Relaxed surfaces of WTi15Sn4O40 (P1)

Miller indices refer to the conventional cell with roughly a = 9.3 Å, b = 5.5 Å, c = 12.9 Å, alpha = 101.8°, beta = 90.0°, gamma = 90.0°. A slab's termination, or an adsorbate's site, needn't be the most stable one. Unless it was free, the lattice is the bulk crystal's, which may come from another functional.

A (100) slab (80 O, 8 Sn, 30 Ti and 2 W atoms), relaxed in r2SCAN with the first 60 atoms held:
120
Lattice="5.5348 0 0 2.6114 12.6139 0 0 0 32.9043" pbc="T T F"
O 4.414 4.32 11.998
O 5.998 6.835 11.971
O 3.809 11.852 12.038
O 2.822 1.783 12.116
O 2.157 9.32 12.105
Ti 4.401 2.644 12.932
W 6.069 5.11 12.945
Ti 2.738 -0.001 12.963
Ti 1.993 7.465 12.988
Ti 3.687 10.021 13.001
O 6.021 3.307 13.846
O 5.325 10.854 13.795
O 4.315 0.773 13.89
O 2.131 5.754 13.913
O 3.688 8.339 13.901
O 4.888 5.795 14.327
O 1.563 0.688 14.359
O 3.331 3.34 14.377
O 6.432 8.227 14.363
O 2.622 10.897 14.362
Ti 5.44 0.062 15.196
Sn 1.697 2.503 15.295
Ti 4.781 7.612 15.31
Sn 6.516 10.073 15.27
Ti 3.357 5.044 15.383
O 5.569 1.703 16.22
O 1.76 4.342 16.225
O 3.352 6.769 16.192
O 4.882 9.255 16.212
O 6.604 11.895 16.219
O 4.529 4.281 16.679
O 6.097 6.779 16.697
O 2.179 9.294 16.741
O 3.853 11.809 16.705
O 2.862 1.734 16.778
Ti 6.06 5.051 17.528
Ti 3.706 10.129 17.618
Ti 5.341 12.569 17.594
Ti 4.475 2.397 17.684
Ti 2.035 7.571 17.687
O 6 3.302 18.484
O 2.075 5.811 18.516
O 3.654 8.337 18.529
O 5.337 10.833 18.47
O 4.363 0.784 18.556
O 1.587 0.679 19.015
O 3.298 3.345 19.01
O 4.835 5.839 18.992
O 6.432 8.254 19.003
O 2.626 10.894 19.013
Ti 3.377 5.091 19.798
Sn 1.687 2.507 19.927
Ti 4.736 7.604 19.946
Sn 6.531 10.07 19.957
Ti 2.672 12.592 20.04
O 3.307 6.762 20.823
O 5.579 1.715 20.879
O 1.676 4.355 20.886
O 4.875 9.269 20.855
O 6.612 11.906 20.867
O 6.353 6.612 7.349
O 3.111 1.584 7.409
O 4.672 4.131 7.375
O 2.365 9.205 7.404
O 4.009 11.738 7.384
Ti 5.897 5.107 8.322
Ti 1.984 7.665 8.316
Ti 3.636 10.214 8.329
Ti 2.674 0.053 8.361
Ti 4.321 2.587 8.358
O 6.106 3.25 9.095
O 3.779 8.246 9.124
O 5.444 10.784 9.071
O 4.495 0.709 9.213
O 2.166 5.713 9.162
O 1.642 0.692 9.722
O 3.32 3.308 9.727
O 4.856 5.818 9.692
O 6.467 8.247 9.694
O 2.657 10.865 9.721
Ti 3.263 5.175 10.505
Sn 1.65 2.536 10.625
Ti 4.72 7.659 10.595
Sn 6.504 10.092 10.635
Ti 5.465 0.061 10.68
O 3.271 6.803 11.486
O 4.843 9.286 11.522
O 6.585 11.924 11.548
O 5.548 1.747 11.563
O 1.665 4.387 11.567
O 4.427 4.301 21.323
O 6.024 6.816 21.301
O 2.185 9.282 21.437
O 3.827 11.828 21.393
O 2.852 1.759 21.456
Ti 2.803 0.02 22.305
Ti 4.476 2.619 22.274
W 6.064 5.051 22.257
Ti 2.029 7.446 22.272
Ti 3.724 10.076 22.297
O 6.123 3.222 23.133
O 5.402 10.795 23.055
O 4.403 0.72 23.204
O 2.203 5.716 23.217
O 3.753 8.292 23.186
O 5.036 5.691 23.691
O 1.762 0.584 23.785
O 3.503 3.207 23.809
O 6.611 8.133 23.762
O 2.769 10.763 23.77
Ti 4.766 7.628 24.549
Sn 6.527 10.062 24.536
Ti 5.413 0.078 24.611
Sn 1.738 2.469 24.603
Ti 3.224 5.086 24.632
O 0.32 1.511 25.627
O 3.643 6.591 25.561
O 5.15 9.062 25.574
O 6.87 11.714 25.601
O 2.078 4.142 25.651

A (100) slab (80 O, 8 Sn, 30 Ti and 2 W atoms), relaxed in r2SCAN with the first 60 atoms held:
120
Lattice="5.5348 0 0 2.6114 12.6139 0 0 0 32.922" pbc="T T F"
O 1.563 0.688 12.047
O 4.888 5.795 12.014
O 2.622 10.897 12.049
O 3.331 3.34 12.064
O 6.432 8.227 12.05
Ti 5.44 0.062 12.883
Sn 1.697 2.503 12.982
Ti 4.781 7.612 12.997
Sn 6.516 10.073 12.957
Ti 3.357 5.044 13.07
O 5.569 1.703 13.908
O 1.76 4.342 13.912
O 3.352 6.769 13.879
O 4.882 9.255 13.9
O 6.604 11.895 13.907
O 4.529 4.281 14.366
O 6.097 6.779 14.385
O 2.179 9.294 14.428
O 3.853 11.809 14.392
O 2.862 1.734 14.465
Ti 6.06 5.051 15.216
Ti 3.706 10.129 15.305
Ti 5.341 12.569 15.281
Ti 4.475 2.397 15.371
Ti 2.035 7.571 15.375
O 4.363 0.784 16.243
O 6 3.302 16.172
O 2.075 5.811 16.203
O 3.654 8.337 16.217
O 5.337 10.833 16.157
O 1.587 0.679 16.703
O 3.298 3.345 16.697
O 4.835 5.839 16.679
O 6.432 8.254 16.691
O 2.626 10.894 16.7
Ti 3.377 5.091 17.485
Sn 1.687 2.507 17.615
Ti 4.736 7.604 17.633
Sn 6.531 10.07 17.644
Ti 2.672 12.592 17.728
O 3.307 6.762 18.51
O 4.875 9.269 18.542
O 5.579 1.715 18.567
O 1.676 4.355 18.573
O 6.612 11.906 18.554
O 4.451 4.291 18.995
O 6.036 6.806 18.967
O 3.846 11.823 19.035
O 2.859 1.754 19.113
O 2.195 9.291 19.102
Ti 4.439 2.615 19.928
W 6.106 5.081 19.941
Ti 2.03 7.436 19.985
Ti 3.725 9.992 19.997
Ti 5.386 12.584 19.96
O 6.059 3.278 20.843
O 5.363 10.825 20.792
O 4.352 0.744 20.886
O 2.168 5.725 20.909
O 3.725 8.31 20.897
O 1.29 0.854 7.303
O 2.891 3.628 7.301
O 4.63 5.952 7.344
O 6.037 8.487 7.272
O 2.341 11.055 7.33
Sn 1.638 2.514 8.339
Ti 3.396 5.067 8.321
Ti 4.881 7.515 8.278
Ti 2.746 12.507 8.314
Sn 6.47 10.092 8.374
O 3.112 6.87 9.104
O 6.41 12.01 9.141
O 5.414 1.865 9.152
O 1.511 4.439 9.217
O 4.699 9.401 9.164
O 4.39 4.333 9.704
O 5.936 6.869 9.664
O 3.758 11.877 9.724
O 2.775 1.814 9.835
O 2.09 9.346 9.833
Ti 4.398 2.552 10.614
Ti 2.028 7.451 10.629
Ti 5.346 12.567 10.614
W 6.08 5.13 10.668
Ti 3.687 9.973 10.658
O 4.328 0.783 11.534
O 6.023 3.318 11.521
O 5.322 10.855 11.465
O 2.153 5.741 11.602
O 3.69 8.312 11.566
O 1.583 0.678 21.375
O 3.354 3.336 21.406
O 4.917 5.766 21.357
O 6.446 8.207 21.372
O 2.639 10.879 21.37
Ti 2.662 12.584 22.237
Sn 1.714 2.493 22.311
Ti 4.918 7.511 22.334
Sn 6.534 10.056 22.262
Ti 3.396 4.99 22.381
O 5.527 1.752 23.206
O 1.701 4.361 23.225
O 3.285 6.8 23.177
O 4.843 9.307 23.188
O 6.521 11.9 23.196
O 5.942 6.859 23.721
O 3.675 11.905 23.722
O 4.377 4.359 23.778
O 2.048 9.364 23.817
O 2.739 1.82 23.884
Ti 4.545 2.377 24.615
Ti 6.163 4.975 24.592
Ti 2.257 7.514 24.555
Ti 3.839 10.032 24.55
Ti 5.495 12.527 24.564
O 4.18 0.847 25.539
O 5.775 3.436 25.526
O 3.486 8.463 25.51
O 5.067 11 25.515
O 1.793 6.017 25.55

A (110) slab (120 O, 12 Sn, 45 Ti and 3 W atoms), relaxed in r2SCAN with the first 85 atoms held:
180
Lattice="10.8111 0 0 1.3616 12.8092 0 0 0 29.7406" pbc="T T F"
Ti 1.744 5.427 11.497
O 4 11.366 11.636
O 11.588 12.359 11.592
O 2.465 3.711 11.746
W 9.871 7.913 11.845
O 6.577 12.391 11.86
O 5.087 4.587 12.025
O 8.311 3.602 12.063
Sn 7.307 10.493 12.08
Ti 3.412 0.254 12.245
O 8.133 8.588 12.225
O 10.898 4.661 12.316
Sn 0.82 2.748 12.516
O 3.06 8.618 12.553
O 10.676 9.613 12.573
O 1.588 0.853 12.746
Ti 9.16 5.372 12.691
O 5.696 9.511 12.839
O 7.407 0.868 12.985
O 4.173 1.883 12.984
Ti 6.329 7.708 12.994
O 7.243 5.979 13.154
O 10.013 1.773 13.309
Ti 3.958 10.389 13.34
Ti 12.142 12.771 13.324
O 2.272 5.922 13.454
O 9.89 6.951 13.57
Ti 8.302 2.601 13.685
O 4.892 6.827 13.696
O 2.143 11.042 13.658
Ti 5.759 5.016 13.78
O 8.003 10.922 13.955
O 4.769 11.914 13.965
O 6.466 3.274 14.06
Ti 3.01 7.553 14.141
O 10.577 11.983 14.202
O 1.481 3.2 14.404
O 9.081 4.174 14.431
Sn 11.31 10.09 14.465
O 4.083 4.209 14.632
Ti 8.78 12.613 14.62
O 1.262 8.185 14.661
O 7.085 8.196 14.801
Sn 4.849 2.319 14.875
O 3.869 9.196 14.875
O 5.587 0.416 15.076
Ti 2.373 4.831 15.059
O 9.686 9.105 15.244
O 8.151 1.463 15.326
O 0.592 0.477 15.364
Ti 10.535 7.332 15.47
O 3.205 1.35 15.639
O 11.229 5.561 15.568
Ti 7.899 9.763 15.551
O 6.249 5.485 15.689
O 3.071 6.482 15.815
Ti 5.423 12.386 15.894
Ti 1.457 2.069 15.992
O 6.15 10.603 15.995
O 8.844 6.46 16.109
Ti 9.74 4.597 16.191
O 1.185 10.537 16.329
O 8.774 11.53 16.285
O 10.462 2.882 16.439
W 7.056 7.084 16.539
O 3.763 11.562 16.553
O 2.273 3.757 16.718
O 5.497 2.773 16.756
Sn 4.492 9.664 16.773
O 5.319 7.759 16.918
Ti 1.959 12.234 16.938
O 8.084 3.831 17.009
Sn 8.817 1.919 17.21
O 11.057 7.789 17.246
O 7.861 8.784 17.266
O 9.585 0.024 17.439
Ti 6.345 4.543 17.384
O 2.881 8.682 17.532
O 4.592 0.039 17.679
O 1.359 1.054 17.677
Ti 3.514 6.878 17.688
O 4.428 5.15 17.847
O 7.199 0.944 18.002
Ti 1.143 9.56 18.034
O 10.268 5.093 18.147
O 11.029 4.509 7.446
Sn 3.771 3.748 7.537
O 2.649 5.599 7.542
O 4.318 1.433 7.88
O 5.816 9.433 7.896
O 8.354 10.093 7.887
O 10.22 1.745 8.234
Ti 1.128 5.992 8.198
O 9.796 6.874 8.192
O 2.061 2.622 8.378
Ti 8.998 8.628 8.589
Ti 6.72 10.951 8.649
Ti 11.121 3.287 8.742
Ti 3.008 0.968 8.817
O 5.01 6.715 8.783
O 4.909 11.79 8.785
O 7.583 7.583 9.032
O 1.574 7.704 9.007
O 9.129 4.1 9.211
Ti 8.593 5.871 9.204
O 2.539 12.732 9.238
Ti 5.672 8.353 9.287
O 10.764 11.805 9.276
O 7.549 12.469 9.327
Ti 10.236 0.705 9.675
O 4.251 4.036 9.692
O 6.858 4.99 9.73
O 1.02 4.986 9.792
O 3.953 9.067 9.817
Sn 3.337 10.999 9.797
O 8.326 1.298 10.208
Sn 7.651 3.179 10.246
O 9.855 9.006 10.197
O 6.683 9.961 10.188
Ti 5.058 5.745 10.282
O 1.672 10.015 10.432
Ti 2.37 8.177 10.504
O 3.406 1.304 10.65
O 10.988 2.268 10.6
O 5.984 2.192 10.797
O 3.183 6.398 10.843
Ti 10.76 10.897 10.767
Ti 6.794 0.316 10.891
O 9.096 6.317 10.984
O 5.846 7.274 11.164
Ti 4.297 3.015 11.279
O 8.961 11.411 11.324
O 0.772 7.258 11.472
Ti 9.317 11.979 18.014
O 7.088 6.143 18.263
Ti 5.419 1.587 18.407
O 2.081 5.969 18.358
O 10.171 10.22 18.392
Ti 2.994 4.188 18.583
O 5.145 10.09 18.659
O 1.997 11.147 18.677
O 3.637 2.408 18.887
Ti 11.086 6.583 18.884
O 7.769 11.164 18.865
O 6.27 3.39 19.075
O 9.398 2.424 19.151
Sn 8.538 9.352 19.323
Sn 1.95 1.462 19.531
O 1.348 3.366 19.458
O 9.284 7.417 19.51
Ti 6.03 11.817 19.505
O 4.118 7.341 19.575
O 1.094 8.438 19.566
O 10.048 12.548 19.888
O 5.365 0.638 19.973
Ti 10.428 3.998 19.96
Ti 7.743 6.556 19.956
O 6.936 8.24 20.045
O 4.163 12.489 19.98
O 3.654 4.825 20.235
O 8.523 4.858 20.342
O 11.124 5.676 20.442
Ti 5.133 9.19 20.402
Ti 2.526 11.521 20.39
O 0.493 0.555 20.59
Ti 7.076 3.762 20.636
O 3.376 9.924 20.867
O 6.006 10.676 20.941
Ti 9.32 1.454 20.967
O 6.232 5.512 21.149
O 9.11 10.024 21.127
W 4.458 6.225 21.178
Ti 10.155 11.506 21.323
O 7.625 2.321 21.403
O 10.276 2.951 21.439
O 11.888 10.802 21.392
Sn 1.706 8.706 21.542
O 5.006 7.935 21.777
O 9.015 0.208 22.317
O 3.528 5.95 22.583

A (101) slab (80 O, 8 Sn, 30 Ti and 2 W atoms), relaxed in r2SCAN with the first 55 atoms held:
120
Lattice="5.5348 0 0 2.6488 15.6538 0 0 0 29.9902" pbc="T T F"
O 6.926 9.931 11.67
Sn 4.308 12.158 11.771
O 7.14 14.41 11.826
O 4.175 10.142 12.098
Ti 3.137 15.535 12.051
O 4.838 5.25 12.217
O 2.037 1.079 12.393
Ti 4.699 3.371 12.476
O 2.157 5.6 12.654
O 4.797 1.385 12.759
Ti 3.687 6.696 12.957
O 2.645 12.065 12.99
O 5.325 7.838 13.1
Ti 2.516 10.136 13.143
O 5.473 12.422 13.42
O 2.622 8.21 13.53
O 3.27 3.216 13.682
Ti 7.086 13.493 13.754
Ti 3.34 1.263 13.852
O 3.076 14.697 13.86
O 5.998 3.523 14.023
O 5.909 15.044 14.257
O 6.604 10.117 14.43
Ti 1.993 4.634 14.467
O 3.688 5.879 14.68
Sn 6.516 8.087 14.75
O 3.853 10.337 14.871
O 6.432 6.064 15.119
Ti 5.341 11.476 15.134
O 1.638 1.318 15.164
O 6.974 12.715 15.415
O 4.414 1.517 15.541
Sn 4.298 14.916 15.493
W 0.534 2.715 15.832
O 4.199 12.904 15.846
O 4.882 7.991 15.994
O 2.131 3.809 16.227
Ti 4.781 6.133 16.246
O 2.179 8.337 16.396
O 4.888 4.087 16.536
Ti 3.706 9.53 16.604
O 2.655 14.845 16.729
O 5.337 10.602 16.871
Ti 2.672 12.95 17.087
O 5.471 15.201 17.145
Ti 4.401 0.724 17.288
O 2.626 10.974 17.271
O 3.352 5.98 17.456
O 0.487 1.802 17.629
Ti 3.357 4.112 17.831
O 6.097 6.289 17.857
O 3.331 2.144 18.036
Ti 2.035 7.514 18.182
O 6.612 12.89 18.16
O 3.654 8.631 18.403
O 3.455 12.846 6.766
O 4.02 4.798 7.315
O 1.274 6.883 7.745
Sn 4.195 9.6 7.929
Ti 5.16 6.045 7.97
O 4.053 7.471 8.226
O 4.627 2.292 8.266
O 7.123 11.712 8.272
W 2.952 13.011 8.383
O 7.36 14.483 8.659
O 2.08 2.845 8.95
Ti 3.605 3.853 8.882
O 4.544 13.85 8.945
Ti 4.756 0.768 9.07
O 2.47 9.254 9.114
Ti 2.329 7.302 9.166
O 5.237 5.035 9.457
O 5.378 9.721 9.648
O 2.557 5.436 9.685
Ti 6.978 10.694 9.873
O 3.227 0.476 9.973
O 3.212 11.872 10.04
O 0.536 0.787 10.325
Ti 5.807 14.188 10.283
O 6.494 7.354 10.529
Ti 2.068 2.127 10.649
O 5.997 12.321 10.59
O 3.693 3.074 10.852
Sn 0.994 5.364 11.032
O 3.783 7.573 11.118
O 0.879 3.348 11.377
Ti 5.192 8.644 11.353
O 4.381 14.198 11.505
Sn 6.526 10.844 18.465
O 3.887 13.13 18.558
Ti 5.318 14.287 18.828
O 1.745 4.014 18.87
O 6.441 8.834 18.886
O 6.916 15.476 19.213
Sn 1.734 2.009 19.385
O 4.448 4.315 19.388
Ti 6.152 5.325 19.669
O 4.889 10.728 19.654
O 4.205 15.64 19.706
O 2.131 6.552 19.917
Ti 4.937 8.892 20.242
O 2.159 11.113 20.163
O 4.934 6.917 20.316
Ti 3.911 12.148 20.514
O 5.468 13.277 20.595
Ti 5.313 0.052 20.658
O 5.628 1.905 20.693
O 3.005 2.463 20.884
O 2.889 13.714 20.996
Ti 4.38 3.574 21.1
O 6.09 4.524 21.237
Ti 3.397 6.677 21.215
O 3.387 8.598 21.483
O 6.185 9.175 21.531
Ti 2.13 10.266 21.785
O 3.593 5.082 22.002
O 3.785 11.271 22.034
Sn 6.791 13.375 22.062
O 6.921 15.337 22.193
O 6.797 11.596 22.829

A (010) slab (80 O, 8 Sn, 30 Ti and 2 W atoms), relaxed in r2SCAN with the first 44 atoms held:
120
Lattice="9.3092 0 0 0.0286 12.8814 0 0 0 25.6643" pbc="T T F"
Ti 9.246 12.84 10.842
Ti 4.782 12.88 10.99
O 1.462 3.335 11.19
O 6.136 3.325 11.185
O 3.731 1.673 11.294
O 8.389 1.681 11.311
Ti 2.413 5.05 11.395
Ti 7.024 5.173 11.396
O 5.62 8.265 11.68
O 3.247 6.763 11.786
O 0.96 8.271 11.787
O 7.954 6.818 11.874
Sn 0.035 10.086 12.102
Sn 4.668 10.075 12.07
O 1.425 0.534 12.32
O 6.068 0.511 12.289
O 3.761 11.886 12.347
O 8.414 11.893 12.343
Ti 2.343 2.206 12.512
Ti 7.035 2.326 12.537
O 3.259 3.969 12.821
O 5.556 5.577 12.79
O 7.94 3.971 12.875
O 0.926 5.572 12.854
Ti 4.537 7.201 13.202
Ti 0.122 7.262 13.211
O 1.525 10.6 13.392
O 6.173 10.571 13.364
O 3.754 8.929 13.482
O 8.43 8.937 13.536
Ti 7.025 12.333 13.639
Ti 2.346 12.367 13.62
O 0.945 2.827 13.847
O 5.587 2.804 13.817
O 3.199 1.184 13.964
O 7.833 1.177 13.969
Ti 4.683 4.464 14.022
Ti 0.047 4.458 14.086
O 6.053 7.764 14.409
O 3.734 6.175 14.481
O 1.425 7.768 14.508
O 8.379 6.218 14.564
Ti 6.992 9.406 14.732
Ti 2.436 9.622 14.832
O 5.095 6.833 7.272
O 0.574 6.84 7.364
O 3.457 9.813 7.81
O 8.165 9.786 7.811
O 6.359 11.803 7.793
O 1.734 11.893 7.84
Ti 4.502 8.366 8.109
Ti 9.256 8.388 8.128
O 5.392 3.999 8.292
O 3.406 1.986 8.373
O 8.034 1.953 8.355
O 0.799 4.011 8.357
Ti 6.984 0.54 8.508
Ti 2.392 0.568 8.639
Ti 4.796 5.629 8.651
Ti 0.265 5.642 8.767
Ti 6.972 10.61 9.009
Ti 2.352 10.69 9.034
O 5.975 8.92 9.059
O 1.325 8.966 9.141
O 3.578 7.247 9.174
O 8.255 7.239 9.161
O 0.952 1.091 9.631
O 5.631 1.061 9.587
O 7.962 12.282 9.587
O 3.358 12.28 9.662
Sn 4.628 2.861 9.785
Sn 9.221 2.869 9.785
O 3.623 4.624 10.048
O 8.299 4.664 10.049
O 6.006 6.114 9.974
O 1.403 6.148 10.126
W 6.976 7.786 10.533
Ti 2.357 7.935 10.571
O 5.623 11.207 10.559
O 0.934 11.254 10.555
O 3.272 9.537 10.652
O 7.938 9.496 10.664
O 7.89 11.146 15.012
O 3.357 11.218 14.983
O 1.031 12.695 15.046
O 5.697 12.778 14.976
Sn 0.054 1.575 15.165
Sn 4.704 1.618 15.196
O 6.091 4.916 15.43
O 3.783 3.47 15.531
O 8.429 3.392 15.611
O 1.343 4.992 15.584
W 6.845 6.544 15.918
Ti 2.229 6.723 16.05
O 1.064 10.167 16.041
O 7.823 8.284 16.163
O 3.18 8.437 16.173
O 5.68 9.992 16.206
O 1.393 2.258 16.482
Ti 4.766 11.601 16.537
O 8.299 0.517 16.615
O 3.699 0.61 16.645
O 6.038 2.298 16.568
Ti 0.13 11.78 16.69
Ti 2.541 3.967 16.781
Ti 7.272 3.805 16.914
O 5.528 7.089 16.91
O 3.142 5.613 17.206
O 7.75 5.612 17.231
Sn 0.079 8.886 17.193
O 1.048 7.268 17.433
Ti 2.334 1.211 17.639
Ti 6.927 1.095 17.65
O 3.698 10.929 17.707
Sn 4.508 8.92 17.8
O 8.718 10.559 17.92
O 5.931 12.597 17.877
O 1.171 12.689 17.88
O 2.887 2.839 18.275
O 7.649 2.765 18.323
